Relaxed structures from a DFT study of an ordered monolayer of the alcohol C18H38O (R-OH → RO* + ½ H2, R = octadecyl) on bare Ru(0001)

They can include metastable forms, forms that only their symmetry keeps from distorting, and reference structures, such as a clean host or a free molecule. Many lattices were held, and may come from another functional. Learned potentials proposed many of the starting structures, and made any amorphous part.

A slab (18 C, 37 H, 1 O and 12 Ru atoms), relaxed in rev-vdW-DF2 with the first 6 atoms held:
68
Lattice="-4.0455 -2.3357 0 0 -4.6713 0 0 0 48" pbc="T T F"
Ru -2.697 -3.114 1
Ru 0 -3.114 1
Ru -1.349 -0.779 1
Ru -1.349 -3.893 3.126
Ru -2.697 -1.557 3.126
Ru 0 -1.557 3.126
Ru -2.698 -3.107 5.273
Ru -0.004 -3.119 5.268
Ru -1.339 -0.788 5.272
Ru -2.696 -6.206 7.35
Ru -4.022 -3.907 7.35
Ru -1.386 -3.918 7.335
O -2.667 -4.643 8.914
C -2.308 -4.415 10.28
H -1.312 -4.873 10.441
H -2.199 -3.32 10.415
H -3.414 -6.059 11.137
H -0.255 -2.182 11.106
C -3.305 -4.968 11.284
C -2.812 -4.656 12.699
H -1.799 -5.086 12.827
H -2.683 -3.559 12.8
H -0.673 -2.387 13.736
H -3.826 -6.251 13.766
C -3.702 -5.152 13.838
C -3.118 -4.785 15.202
H -2.977 -3.686 15.25
H -2.1 -5.217 15.284
H -0.917 -2.463 16.347
C -3.944 -5.232 16.408
H -0.035 -3.996 16.381
C -3.291 -4.829 17.73
H -3.152 -3.729 17.746
H -2.269 -5.258 17.773
H -1.039 -2.489 18.949
H -0.154 -4.02 18.969
C -0.018 -2.92 18.977
H -2.344 -5.265 20.288
C -3.367 -4.84 20.273
H -3.233 -3.739 20.279
H -0.197 -4.03 21.535
C -0.062 -2.93 21.54
H -1.084 -2.501 21.535
H -2.361 -5.275 22.818
C -3.384 -4.848 22.821
H -3.248 -3.748 22.823
H -0.188 -4.035 24.105
C -0.054 -2.935 24.103
H -1.077 -2.507 24.114
H -2.334 -5.278 25.353
C -3.355 -4.847 25.369
H -3.216 -3.747 25.362
H -0.145 -4.023 26.675
C -0.011 -2.923 26.662
H -1.034 -2.496 26.678
H -2.287 -5.258 27.91
C -3.307 -4.826 27.922
H -3.166 -3.726 27.906
C -4.013 -5.227 29.217
H -0.104 -3.991 29.234
H -0.99 -2.462 29.227
H -2.249 -5.221 30.467
C -3.268 -4.79 30.479
H -3.13 -3.692 30.457
C -3.985 -5.195 31.767
H -0.055 -3.955 31.829
H -0.949 -2.418 31.814
H -3.432 -4.865 32.66

A slab (18 C, 37 H, 1 O and 12 Ru atoms), relaxed in rev-vdW-DF2 with the first 6 atoms held:
68
Lattice="-4.0455 -2.3357 0 0 -4.6713 0 0 0 48" pbc="T T F"
Ru -2.697 -3.114 1
Ru 0 -3.114 1
Ru -1.349 -0.779 1
Ru -1.349 -3.893 3.126
Ru -2.697 -1.557 3.126
Ru 0 -1.557 3.126
Ru -2.692 -3.108 5.268
Ru -0.003 -3.119 5.278
Ru -1.335 -0.784 5.268
Ru -2.686 -6.186 7.345
Ru -4.002 -3.91 7.345
Ru -1.355 -3.9 7.343
O -2.788 -4.727 8.932
C -3.206 -4.997 10.285
H -3.315 -6.093 10.393
H -0.161 -2.212 10.428
H -1.233 -4.897 11.153
H -2.137 -3.368 11.219
C -2.237 -4.465 11.327
C -2.747 -4.826 12.725
H -2.875 -5.925 12.786
H -3.763 -4.402 12.856
H -0.852 -4.798 13.784
H -1.736 -3.267 13.849
C -1.868 -4.366 13.888
C -2.46 -4.765 15.241
H -2.589 -5.866 15.268
H -3.482 -4.344 15.325
H -0.617 -4.754 16.384
H -1.508 -3.228 16.439
C -1.638 -4.329 16.454
H -2.412 -5.85 17.783
C -2.278 -4.75 17.777
H -3.301 -4.325 17.838
H -0.468 -4.76 18.972
C -1.49 -4.334 19.02
H -1.358 -3.234 19.026
H -2.297 -5.873 20.31
C -2.163 -4.773 20.322
H -3.186 -4.347 20.364
H -0.375 -4.804 21.544
C -1.395 -4.371 21.581
H -1.254 -3.272 21.593
H -2.222 -5.908 22.862
C -2.084 -4.808 22.874
H -3.105 -4.379 22.908
H -0.304 -4.842 24.108
C -1.324 -4.407 24.138
H -1.182 -3.308 24.148
C -2.023 -4.84 25.426
H -2.161 -1.269 25.417
H -3.044 -4.411 25.45
C -1.274 -4.435 26.695
H -1.133 -3.335 26.703
H -0.255 -0.197 26.677
C -1.987 -4.863 27.978
H -3.01 -4.437 27.988
H -2.121 -1.292 27.973
H -0.232 -0.203 29.247
C -1.255 -4.448 29.254
H -1.121 -3.348 29.259
C -1.977 -4.877 30.531
H -2.998 -4.451 30.53
H -2.111 -1.304 30.521
C -1.245 -4.459 31.806
H -0.234 -0.226 31.846
H -1.13 -3.362 31.857
H -1.786 -4.781 32.709

A slab (18 C, 37 H, 1 O and 12 Ru atoms), relaxed in rev-vdW-DF2 with the first 6 atoms held:
68
Lattice="-4.0455 -2.3357 0 0 -4.6713 0 0 0 48" pbc="T T F"
Ru -2.697 -3.114 1
Ru 0 -3.114 1
Ru -1.349 -0.779 1
Ru -1.349 -3.893 3.126
Ru -2.697 -1.557 3.126
Ru 0 -1.557 3.126
Ru -4.04 -5.449 5.271
Ru -2.692 -3.115 5.272
Ru -1.343 -0.781 5.273
Ru -1.333 -3.906 7.326
Ru -2.698 -1.564 7.312
Ru -0.008 -1.575 7.39
O -3.936 -4.037 9.353
H -0.907 -3.527 9.635
C -0.775 -2.506 10.108
H -1.793 -2.05 10.14
H -3.273 -5.518 11.431
C -0.194 -2.651 11.509
H -4.002 -3.964 11.857
H -1.264 -4.392 12.256
C -1.086 -3.338 12.54
H -2.08 -2.85 12.558
H -3.508 -6.087 13.911
C -0.457 -3.261 13.932
H -0.255 -2.196 14.166
H -1.439 -4.944 14.895
C -1.287 -3.86 15.066
H -2.298 -3.406 15.065
H -3.667 -6.432 16.428
C -0.628 -3.632 16.427
H -0.454 -2.545 16.558
H -1.567 -5.248 17.535
C -1.425 -4.152 17.623
H -2.443 -3.713 17.607
H -3.786 -6.606 18.979
C -0.755 -3.824 18.958
H -0.6 -2.729 19.024
H -1.677 -5.393 20.139
C -1.539 -4.294 20.184
H -2.559 -3.861 20.157
H -3.89 -6.69 21.53
C -0.863 -3.918 21.503
H -0.719 -2.819 21.538
H -1.772 -5.463 22.722
C -1.635 -4.364 22.746
H -2.656 -3.933 22.721
H -3.97 -6.731 24.072
C -0.947 -3.965 24.052
H -0.808 -2.865 24.071
H -1.839 -5.501 25.293
C -1.702 -4.401 25.307
H -2.724 -3.971 25.291
H -4.023 -6.758 26.613
C -1 -3.994 26.602
H -0.864 -2.894 26.614
H -1.882 -5.526 27.852
C -1.743 -4.427 27.865
H -2.764 -3.995 27.857
H -0.01 -4.452 29.163
C -1.031 -4.022 29.156
H -0.893 -2.922 29.171
H -1.909 -5.555 30.401
C -1.772 -4.457 30.421
H -2.793 -4.029 30.408
C -1.057 -4.049 31.708
H -0.049 -4.493 31.761
H -0.937 -2.953 31.766
H -1.614 -4.373 32.601

A slab (36 C, 74 H, 2 O and 28 Ru atoms), relaxed in rev-vdW-DF2 with the first 14 atoms held:
140
Lattice="-9.4395 2.3357 0 0 -4.6713 0 0 0 48" pbc="T T F"
Ru -5.394 -3.114 1
Ru -2.697 -3.114 1
Ru 0 -3.114 1
Ru -6.742 -0.779 1
Ru -4.045 -0.779 1
Ru -1.349 -0.779 1
Ru -8.091 1.557 1
Ru -1.349 -3.893 3.126
Ru -8.091 -1.557 3.126
Ru -5.394 -1.557 3.126
Ru -2.697 -1.557 3.126
Ru 0 -1.557 3.126
Ru -6.742 0.779 3.126
Ru -4.045 0.779 3.126
Ru -5.409 -3.121 5.272
Ru -2.687 -3.116 5.263
Ru -9.436 -0.779 5.255
Ru -6.74 -0.784 5.281
Ru -4.043 -0.781 5.263
Ru -1.341 -0.779 5.292
Ru -8.091 1.557 5.281
Ru -1.346 -3.921 7.326
Ru -5.371 -1.553 7.348
Ru -2.722 -1.561 7.337
Ru -6.734 0.783 7.321
Ru -4.045 0.819 7.344
Ru -8.101 -1.531 7.378
Ru -9.412 0.726 7.368
O -4.039 -2.331 8.885
O -8.702 -0.376 9.112
H -1.126 -3.716 9.361
C -0.296 -3.194 9.956
H -5.3 0.527 10.233
C -4.044 -2.414 10.315
H -0.797 -2.325 10.427
H -8.805 1.947 10.51
H -3.102 -2.906 10.623
H -6.171 -2.647 10.609
H -4.044 -1.381 10.716
C -5.238 -3.204 10.819
C -9.276 -1.856 11.011
H -1.779 -0.451 11.211
H -8.503 -1.377 11.641
C -1.035 0.047 11.866
H -6.312 -0.641 12.215
H -1.541 -3.722 12.261
C -5.107 1.147 12.307
H -4.145 0.626 12.484
H -0.191 -1.782 12.681
H -7.208 0.804 12.695
C -6.245 0.277 12.833
H -5.057 -2.587 12.895
C -0.706 -0.872 13.044
H -2.668 -1.782 13.16
H -9.428 1.971 13.718
C -1.955 -1.269 13.836
H -7.247 -1.916 14.207
H -2.474 -0.352 14.178
C -6.07 -0.108 14.3
H -5.097 -0.623 14.431
H -1.151 -3.082 14.708
H -8.161 -0.486 14.7
C -7.189 -1.001 14.828
H -6.01 0.81 14.918
C -1.672 -2.164 15.044
H -3.637 -3.071 15.137
H -0.968 -1.649 15.726
C -2.933 -2.555 15.818
H -3.455 -1.637 16.154
H -8.182 1.462 16.185
C -7.013 -1.395 16.293
H -6.038 -1.907 16.422
H -9.105 -1.784 16.677
H -2.128 0.307 16.692
C -8.132 -2.296 16.81
H -6.96 -0.481 16.916
C -2.651 -3.448 17.028
H -4.613 0.311 17.126
H -1.947 -2.931 17.709
C -3.908 0.829 17.805
H -4.432 -2.926 18.143
H -9.141 0.166 18.162
C -7.965 -2.695 18.275
H -6.994 1.462 18.409
H -0.622 -0.741 18.649
H -3.096 -0.979 18.675
C -9.09 1.079 18.786
H -7.913 -1.782 18.9
C -3.619 -0.063 19.014
H -5.579 -0.977 19.12
H -2.913 0.455 19.691
C -4.872 -0.458 19.796
H -0.667 -3.465 20.139
H -5.395 0.458 20.137
C -8.93 0.681 20.252
H -7.959 0.167 20.39
H -1.586 -2.037 20.63
H -4.053 -2.264 20.663
C -0.615 -2.552 20.764
H -8.879 1.595 20.876
C -4.578 -1.35 21.003
H -6.536 -2.267 21.105
H -3.873 -0.831 21.681
C -5.831 -1.748 21.783
H -6.356 -0.834 22.123
H -1.636 -0.083 22.131
C -0.448 -2.949 22.23
H -8.917 -1.131 22.361
H -2.541 -3.323 22.637
H -5.009 1.118 22.653
C -1.57 -3.842 22.756
H -0.389 -2.034 22.852
C -5.541 -2.641 22.99
H -7.493 1.102 23.074
H -4.843 -2.119 23.674
C -6.799 1.629 23.758
H -7.334 -2.129 24.085
H -2.595 -1.361 24.142
C -1.381 -4.242 24.219
H -0.414 -0.098 24.331
H -5.983 -0.166 24.656
H -3.469 0.082 24.669
H -1.3 -3.329 24.84
C -2.503 -0.451 24.767
H -8.464 -0.201 25.031
C -6.524 0.746 24.976
C -7.796 0.344 25.724
H -5.842 1.276 25.668
H -8.344 1.258 26.018
H -3.589 -2.613 26.195
C -2.294 -0.858 26.227
H -1.348 -1.423 26.315
H -6.99 -1.435 26.698
H -4.396 -1.126 26.744
C -3.449 -1.69 26.782
H -2.162 0.052 26.841
C -7.528 -0.509 26.962
H -8.464 -0.798 27.465
H -6.909 0.037 27.693
H -3.275 -1.982 27.829

A slab (36 C, 74 H, 2 O and 28 Ru atoms), relaxed in rev-vdW-DF2 with the first 14 atoms held:
140
Lattice="-9.4395 2.3357 0 0 -4.6713 0 0 0 48" pbc="T T F"
Ru -5.394 -3.114 1
Ru -2.697 -3.114 1
Ru 0 -3.114 1
Ru -6.742 -0.779 1
Ru -4.045 -0.779 1
Ru -1.349 -0.779 1
Ru -8.091 1.557 1
Ru -1.349 -3.893 3.126
Ru -8.091 -1.557 3.126
Ru -5.394 -1.557 3.126
Ru -2.697 -1.557 3.126
Ru 0 -1.557 3.126
Ru -6.742 0.779 3.126
Ru -4.045 0.779 3.126
Ru -5.388 -3.12 5.26
Ru -2.695 -3.134 5.273
Ru -0.005 -3.118 5.25
Ru -6.736 -0.775 5.267
Ru -4.052 -0.77 5.283
Ru -1.336 -0.77 5.285
Ru -8.087 1.548 5.269
Ru -8.067 -1.596 7.309
Ru -2.691 -1.512 7.293
Ru -6.741 0.745 7.314
Ru -1.32 -3.844 7.378
Ru -5.399 -1.597 7.366
Ru -9.418 0.712 7.373
Ru -4.069 0.845 7.389
O -4.749 -2.673 9.095
O -0.655 -2.727 9.108
H -8.438 -1.731 9.317
H -3.021 -1.463 9.41
C -9.16 -1.084 9.928
C -3.881 -1.95 9.971
H -7.664 0.443 10.182
H -4.456 -1.101 10.392
H -0.283 -4.167 10.526
H -2.65 -3.59 10.608
C -8.314 -0.193 10.817
C -3.279 -2.806 11.068
H -6.813 -1.716 11.173
H -1.709 -1.371 11.418
H -8.972 0.483 11.392
H -4.094 -3.313 11.619
C -7.47 -1.049 11.766
C -2.453 -1.933 12.016
H -5.893 0.373 12.172
H -8.14 -1.716 12.345
H -3.109 -1.171 12.481
H -1.067 -3.469 12.657
C -6.626 -0.231 12.742
C -1.733 -2.712 13.114
H -5.255 -1.832 13.25
H -7.272 0.497 13.269
H -0.202 -1.218 13.457
H -2.472 -3.286 13.708
C -5.897 -1.095 13.771
C -0.921 -1.817 14.051
H -4.292 0.291 14.188
H -6.641 -1.693 14.335
H -1.594 -1.081 14.532
H -8.941 -1.004 14.637
C -5.051 -0.285 14.753
C -0.164 -2.597 15.123
H -3.721 -1.9 15.32
H -5.69 0.47 15.251
H -8.047 1.206 15.463
H -0.885 -3.187 15.723
C -4.351 -1.135 15.814
C -8.778 0.621 16.057
H -2.737 0.255 16.19
H -5.11 -1.699 16.393
H -9.437 1.368 16.541
H -7.388 -0.931 16.645
C -3.494 -0.308 16.773
C -8.037 -0.176 17.13
H -4.125 0.46 17.261
H -2.155 -1.908 17.36
H -6.453 1.259 17.473
H -8.771 -0.752 17.727
C -2.786 -1.137 17.845
C -7.196 0.69 18.067
H -1.173 0.263 18.196
H -3.54 -1.694 18.436
H -7.843 1.45 18.546
H -5.833 -0.883 18.663
C -1.926 -0.295 18.789
C -6.473 -0.118 19.143
H -2.558 0.477 19.271
H -0.58 -1.884 19.384
H -4.876 -3.37 19.486
H -7.219 -0.682 19.739
C -1.213 -1.113 19.866
C -5.625 0.74 20.081
H -9.036 -2.05 20.211
H -1.964 -1.67 20.461
H -6.264 1.507 20.56
H -4.273 -0.842 20.681
C -0.354 -0.265 20.805
C -4.907 -0.071 21.159
H -0.984 -4.159 21.28
H -8.458 0.477 21.411
H -3.297 -3.337 21.492
H -5.656 -0.627 21.758
C -9.087 1.254 21.887
C -4.051 0.785 22.091
H -7.466 -2.025 22.237
H -0.405 -1.631 22.482
H -4.684 -3.109 22.563
H -2.714 -0.803 22.709
C -8.226 -2.574 22.828
C -3.343 -0.021 23.178
H -8.854 -1.796 23.305
H -6.903 0.493 23.428
H -1.703 -3.323 23.51
H -4.099 -0.565 23.778
C -7.528 1.271 23.909
C -2.482 -3.837 24.107
H -5.9 -2.021 24.275
H -3.103 -3.032 24.547
H -8.292 0.723 24.496
H -1.222 -0.789 24.784
C -6.664 -2.571 24.859
C -1.816 0.034 25.226
H -7.287 -1.795 25.344
H -5.341 0.495 25.444
H -0.14 -3.308 25.514
H -2.599 -0.454 25.84
C -5.971 1.261 25.933
C -0.919 -3.795 26.132
H -4.337 -2.025 26.346
H -6.735 0.702 26.506
H -1.512 -2.974 26.574
H -9.088 1.577 26.823
C -5.121 -2.577 26.892
C -0.255 0.061 27.242
H -5.736 -1.833 27.426
H -4.623 -3.206 27.646
H -9.033 -1.651 27.864
H -1.01 -0.392 27.905

A slab (36 C, 74 H, 2 O and 28 Ru atoms), relaxed in rev-vdW-DF2 with the first 14 atoms held:
140
Lattice="-9.4395 2.3357 0 0 -4.6713 0 0 0 48" pbc="T T F"
Ru -5.394 -3.114 1
Ru -2.697 -3.114 1
Ru 0 -3.114 1
Ru -6.742 -0.779 1
Ru -4.045 -0.779 1
Ru -1.349 -0.779 1
Ru -8.091 1.557 1
Ru -1.349 -3.893 3.126
Ru -8.091 -1.557 3.126
Ru -5.394 -1.557 3.126
Ru -2.697 -1.557 3.126
Ru 0 -1.557 3.126
Ru -6.742 0.779 3.126
Ru -4.045 0.779 3.126
Ru -5.408 -3.122 5.271
Ru -2.686 -3.115 5.262
Ru -9.436 -0.778 5.255
Ru -6.739 -0.786 5.28
Ru -4.044 -0.779 5.264
Ru -1.341 -0.778 5.292
Ru -8.09 1.556 5.279
Ru -1.345 -3.922 7.324
Ru -5.37 -1.554 7.347
Ru -2.724 -1.562 7.336
Ru -6.735 0.782 7.319
Ru -4.046 0.819 7.344
Ru -8.098 -1.532 7.379
Ru -9.412 0.725 7.368
O -4.039 -2.324 8.885
O -8.705 -0.377 9.108
H -1.128 -3.722 9.359
C -0.297 -3.199 9.952
H -5.304 0.556 10.241
C -4.047 -2.386 10.315
H -0.799 -2.331 10.423
H -8.794 1.949 10.501
H -3.104 -2.871 10.631
H -6.173 -2.618 10.62
H -4.05 -1.347 10.7
C -5.239 -3.175 10.827
C -9.272 -1.86 11.004
H -1.77 -0.462 11.197
H -8.503 -1.376 11.635
C -1.027 0.031 11.857
H -6.305 -0.616 12.216
H -1.535 -3.742 12.259
C -5.104 1.174 12.315
H -4.139 0.657 12.489
H -0.186 -1.807 12.652
H -7.202 0.824 12.712
C -6.237 0.297 12.84
H -5.057 -2.561 12.906
C -0.693 -0.897 13.026
H -2.658 -1.804 13.154
H -9.407 1.936 13.698
C -1.939 -1.295 13.826
H -7.215 -1.916 14.202
H -2.453 -0.377 14.174
C -6.055 -0.097 14.305
H -5.077 -0.604 14.428
H -1.136 -3.114 14.69
H -8.141 -0.496 14.703
C -7.165 -1.004 14.828
H -6.001 0.816 14.929
C -1.649 -2.193 15.031
H -3.617 -3.093 15.144
H -0.935 -1.682 15.705
C -2.904 -2.579 15.818
H -3.419 -1.658 16.158
H -8.151 1.452 16.186
C -6.982 -1.404 16.291
H -6.006 -1.914 16.415
H -9.072 -1.794 16.682
H -2.097 0.282 16.691
C -8.099 -2.307 16.811
H -6.928 -0.492 16.918
C -2.618 -3.472 17.029
H -4.58 0.289 17.135
H -1.91 -2.955 17.706
C -3.872 0.807 17.812
H -4.394 -2.948 18.152
H -9.103 0.152 18.164
C -7.927 -2.708 18.275
H -6.955 1.448 18.405
H -3.059 -1.002 18.68
H -0.582 -0.754 18.655
C -9.051 1.065 18.789
H -7.872 -1.796 18.901
C -3.58 -0.086 19.02
H -5.541 -0.997 19.132
H -2.871 0.432 19.695
C -4.831 -0.479 19.806
H -0.631 -3.478 20.145
H -5.352 0.437 20.148
C -8.887 0.665 20.255
H -7.917 0.147 20.389
H -1.544 -2.046 20.635
H -4.015 -2.288 20.672
C -0.575 -2.564 20.769
H -8.831 1.578 20.88
C -4.538 -1.373 21.013
H -6.495 -2.288 21.119
H -3.83 -0.854 21.69
C -5.789 -1.769 21.797
H -6.313 -0.853 22.136
H -1.596 -0.096 22.141
C -0.407 -2.961 22.235
H -8.876 -1.142 22.366
H -2.5 -3.332 22.641
H -4.97 1.098 22.67
C -1.53 -3.853 22.763
H -0.348 -2.045 22.856
C -5.5 -2.661 23.005
H -7.452 1.084 23.091
H -4.802 -2.138 23.687
C -6.759 1.611 23.775
H -7.293 -2.145 24.099
C -1.345 -4.248 24.228
H -2.567 -1.362 24.164
H -0.381 -0.109 24.343
H -5.944 -0.181 24.677
H -3.436 0.091 24.674
H -1.259 -3.332 24.844
C -2.473 -0.446 24.781
H -8.425 -0.217 25.044
C -6.487 0.73 24.994
C -7.76 0.327 25.739
H -5.807 1.262 25.688
H -8.309 1.24 26.035
H -3.572 -2.593 26.211
C -2.273 -0.842 26.245
H -1.327 -1.408 26.341
H -6.947 -1.451 26.711
C -3.431 -1.67 26.799
H -4.376 -1.104 26.758
H -2.143 0.072 26.854
C -7.494 -0.53 26.975
H -8.432 -0.83 27.47
H -6.885 0.017 27.714
H -3.261 -1.964 27.847

A slab (18 C, 37 H, 1 O and 16 Ru atoms), relaxed in rev-vdW-DF2 with the first 8 atoms held:
72
Lattice="2.697 4.6713 0 -2.697 4.6713 0 0 0 48" pbc="T T F"
Ru 0 1.557 1
Ru -1.348 3.893 1
Ru 1.348 3.893 1
Ru 0 6.228 1
Ru 0 3.114 3.126
Ru -1.349 5.45 3.126
Ru 1.348 5.45 3.126
Ru 0 7.786 3.126
Ru 0 1.543 5.294
Ru -1.351 3.895 5.264
Ru 1.358 3.895 5.264
Ru 0.001 6.225 5.262
Ru 0.012 3.086 7.305
Ru 0.011 7.804 7.305
Ru -1.287 5.445 7.363
Ru 1.286 5.449 7.374
O -0.024 5.448 9.107
H 0.219 3.361 9.431
H -2.145 3.92 9.879
C -0.043 4.323 9.983
C -1.384 4.124 10.665
H 0.774 4.45 10.722
H -0.993 2.057 11.155
H -1.688 5.068 11.156
H -0.72 7.07 11.548
C -1.341 2.975 11.671
C 0.004 7.371 12.329
H -0.59 3.198 12.454
H -0.386 8.309 12.773
H 0.471 5.358 12.978
H -2.003 5.685 13.335
C 0.076 6.297 13.416
C -1.265 6.013 14.093
H 0.813 6.604 14.183
H 1.031 2.284 14.516
H -0.752 4.027 14.787
H 2.159 4.305 15.089
C -1.176 4.963 15.202
C -2.522 4.656 15.86
H -0.458 5.303 15.973
H -0.256 0.923 16.263
H 0.71 7.358 16.581
H 0.914 2.929 16.838
C 0.263 8.291 16.98
C 1.609 3.297 17.618
H -1.735 3.979 17.76
H 1.156 4.231 18.006
H -0.538 6.012 18.361
H -0.343 1.562 18.594
C -0.999 6.943 18.747
C 0.344 1.94 19.376
H -0.312 7.316 19.531
H -0.118 2.872 19.757
H -1.789 4.664 20.134
H 1.101 4.861 20.35
C 0.435 0.922 20.511
C 1.779 5.251 21.134
H -1.583 5.977 21.296
H 1.303 6.18 21.507
H -0.339 7.986 21.906
H -0.146 3.475 22.123
C 1.874 4.24 22.276
C 0.524 3.891 22.9
H 2.547 4.636 23.061
H 0.033 4.819 23.254
H 1.112 1.975 23.711
H 1.284 6.812 23.942
C 0.627 2.905 24.064
C -0.727 2.574 24.688
H 1.302 3.324 24.834
H -1.21 3.481 25.089
H -0.631 1.853 25.515

A slab (18 C, 37 H, 1 O and 16 Ru atoms), relaxed in rev-vdW-DF2 with the first 8 atoms held:
72
Lattice="-5.394 0 0 0 -4.6713 0 0 0 48" pbc="T T F"
Ru -2.697 -3.114 1
Ru 0 -3.114 1
Ru -4.045 -0.779 1
Ru -1.349 -0.779 1
Ru -4.045 -3.893 3.126
Ru -1.349 -3.893 3.126
Ru -2.697 -1.557 3.126
Ru 0 -1.557 3.126
Ru -2.698 -3.111 5.287
Ru 0 -3.125 5.263
Ru -4.031 -0.786 5.255
Ru -1.363 -0.785 5.253
Ru -4.057 -3.902 7.348
Ru -1.337 -3.901 7.346
Ru -2.698 -1.584 7.334
Ru 0 -1.514 7.329
O -5.392 -0.014 8.891
H -1.694 -1.514 10.048
C -0.003 -0.231 10.311
H -4.595 -0.961 10.533
H -2.097 -4.602 10.748
H -5.139 -3.943 10.803
C -1.353 -0.751 10.781
H -3.122 -2.498 11.889
H -0.594 -2.243 12.145
C -1.292 -1.384 12.173
C -2.658 -1.861 12.669
H -3.331 -0.989 12.792
H -0.863 -0.669 12.903
H -4.475 -3.67 13.703
H -1.947 -3.534 13.84
C -2.59 -2.644 13.98
C -3.961 -3.088 14.494
H -4.594 -2.197 14.673
H -2.088 -2.03 14.754
H -0.396 -0.254 15.488
H -3.264 -0.152 15.583
C -3.89 -3.929 15.769
C -5.26 -4.368 16.286
H -0.488 -3.474 16.491
H -3.365 -3.356 16.559
H -1.698 -1.556 17.256
H -4.569 -1.459 17.335
C -5.188 -0.565 17.542
C -1.165 -1.005 18.058
H -1.784 -0.112 18.269
H -4.656 -0.012 18.342
H -3 -2.868 19.022
H -0.476 -2.776 19.098
C -1.094 -1.881 19.308
C -2.466 -2.319 19.823
H -3.083 -1.424 20.033
H -0.561 -1.332 20.11
H -4.301 -4.184 20.79
H -1.779 -4.089 20.866
C -2.396 -3.194 21.075
C -3.768 -3.63 21.589
H -4.386 -2.734 21.794
H -1.862 -2.644 21.875
H -0.2 -0.835 22.57
H -3.076 -0.719 22.641
C -3.698 -4.497 22.846
C -5.068 -0.265 23.362
H -0.299 -4.043 23.553
H -3.167 -3.941 23.644
H -1.518 -2.127 24.38
H -4.37 -2.005 24.439
C -4.995 -1.113 24.633
C -0.974 -1.545 25.144
H -1.598 -0.672 25.395
H -4.469 -0.54 25.42
H -0.893 -2.172 26.047

A slab (18 C, 37 H, 1 O and 16 Ru atoms), relaxed in rev-vdW-DF2 with the first 8 atoms held:
72
Lattice="-5.394 0 0 0 -4.6713 0 0 0 48" pbc="T T F"
Ru -2.697 -3.114 1
Ru 0 -3.114 1
Ru -4.045 -0.779 1
Ru -1.349 -0.779 1
Ru -4.045 -3.893 3.126
Ru -1.349 -3.893 3.126
Ru -2.697 -1.557 3.126
Ru 0 -1.557 3.126
Ru -2.7 -3.129 5.278
Ru -0.001 -3.137 5.259
Ru -4.025 -0.783 5.261
Ru -1.365 -0.785 5.259
Ru -5.385 -1.574 7.282
Ru -2.692 -1.573 7.331
Ru -4.082 -3.905 7.375
Ru -1.318 -3.911 7.366
O -0.033 -3.895 9.077
H -5.058 -1.244 9.596
H -2.076 -0.933 9.868
C -0.036 -0.284 10.046
C -1.408 -0.518 10.656
H -4.688 -0.012 10.826
H -1.849 -4.222 10.956
H -3.266 -2.422 11.53
H -0.761 -2.376 11.555
C -1.343 -1.479 11.844
C -2.722 -1.904 12.347
H -3.322 -1.003 12.583
H -0.778 -1.005 12.672
H -4.577 -3.773 13.281
H -2.05 -3.7 13.358
C -2.662 -2.804 13.582
C -4.037 -3.238 14.089
H -4.648 -2.341 14.311
H -2.124 -2.273 14.393
H -3.362 -0.353 15.112
H -0.492 -0.425 15.054
C -3.97 -4.126 15.332
C -5.343 -4.553 15.853
H -0.558 -3.654 16.068
H -3.426 -3.588 16.135
H -1.796 -1.728 16.828
H -4.664 -1.66 16.888
C -5.272 -0.759 17.103
C -1.251 -1.183 17.626
H -1.859 -0.281 17.839
H -4.728 -0.215 17.901
H -3.097 -3.031 18.6
H -0.572 -2.956 18.668
C -1.183 -2.056 18.878
C -2.556 -2.483 19.398
H -3.167 -1.584 19.608
H -0.643 -1.509 19.677
H -4.397 -4.339 20.38
H -1.874 -4.253 20.443
C -2.487 -3.355 20.652
C -3.858 -3.783 21.174
H -4.472 -2.884 21.378
H -1.947 -2.805 21.449
H -0.293 -0.974 22.181
H -3.169 -0.871 22.232
C -3.784 -4.644 22.435
C -5.152 -0.401 22.965
H -0.378 -4.175 23.154
H -3.245 -4.086 23.226
H -1.607 -2.241 24.005
H -4.456 -2.137 24.049
C -5.075 -1.24 24.241
C -1.054 -1.661 24.763
H -1.67 -0.782 25.015
H -4.542 -0.665 25.02
H -0.973 -2.285 25.668
